Relaxed crystal structures

Rb2CuPdCl5 (P4/mmm), relaxed in r2SCAN:
{"group": "P4/mmm", "cell": {"a": 7.151, "c": 4.511}, "sites": [["Pd", "1a", 0, 0, 0], ["Cu", "1c", 0.5, 0.5, 0], ["Rb", "2e", 0, 0.5, 0.5], ["Cl", "4j", 0.232, 0.232, 0], ["Cl", "1d", 0.5, 0.5, 0.5]]}

K2CuPdCl5 (P4/mmm), relaxed in r2SCAN:
{"group": "P4/mmm", "cell": {"a": 7.079, "c": 4.433}, "sites": [["Pd", "1a", 0, 0, 0], ["Cu", "1c", 0.5, 0.5, 0], ["K", "2e", 0, 0.5, 0.5], ["Cl", "4j", 0.2335, 0.2335, 0], ["Cl", "1d", 0.5, 0.5, 0.5]]}

CuScCl4 (Cmcm), relaxed in r2SCAN:
{"group": "Cmcm", "cell": {"a": 7.152, "b": 10.05, "c": 7.593}, "sites": [["Sc", "4a", 0, 0, 0], ["Cu", "4c", 0, 0.343, 0.25], ["Cl", "8f", 0, 0.2413, -0.0096], ["Cl", "8g", 0.241, 0.0003, 0.25]]}

Cu2ZrCl6 (R-3), relaxed in r2SCAN:
{"group": "R-3", "cell": {"a": 6.429, "c": 17.845}, "sites": [["Zr", "3a", 0, 0, 0], ["Cu", "6c", 0, 0, 0.421], ["Cl", "18f", 0.3172, 0.0045, 0.0813]]}

Cu2ZrCl6 (P-3), relaxed in r2SCAN:
{"group": "P-3", "cell": {"a": 6.389, "c": 6.116}, "sites": [["Zr", "1a", 0, 0, 0], ["Cu", "2d", "1/3", "2/3", 0.2239], ["Cl", "6g", 0.32, 0.0078, 0.239]]}

Cu3Mo4Te8Br3 (R3), relaxed in r2SCAN:
{"group": "R3", "cell": {"a": 7.07, "c": 32.087}, "sites": [["Mo", "3a", 0, 0, 0.6667], ["Mo", "9b", 0.1698, 0.3339, -0.0001], ["Te", "3a", 0, 0, 0.0562], ["Te", "3a", 0, 0, 0.9435], ["Te", "9b", 0.4961, -0.0006, 0.0559], ["Te", "9b", 0.4965, 0.0003, 0.944], ["Cu", "3a", 0, 0, 0.1371], ["Cu", "3a", 0, 0, 0.8624], ["Cu", "3a", 0, 0, 0.4992], ["Br", "9b", 0.3326, 0.3253, 0.1667]]}

CuMo2Te2I (P-6m2), relaxed in r2SCAN:
{"group": "P-6m2", "cell": {"a": 12.194, "c": 4.587}, "sites": [["Mo", "3j", 0.9269, 0.0731, 0], ["Mo", "3k", 0.0721, 0.9279, 0.5], ["Te", "3j", 0.1536, 0.8464, 0], ["Te", "3k", 0.8468, 0.1532, 0.5], ["Cu", "3k", 0.2196, 0.7804, 0.5], ["I", "3k", 0.459, 0.541, 0.5]]}
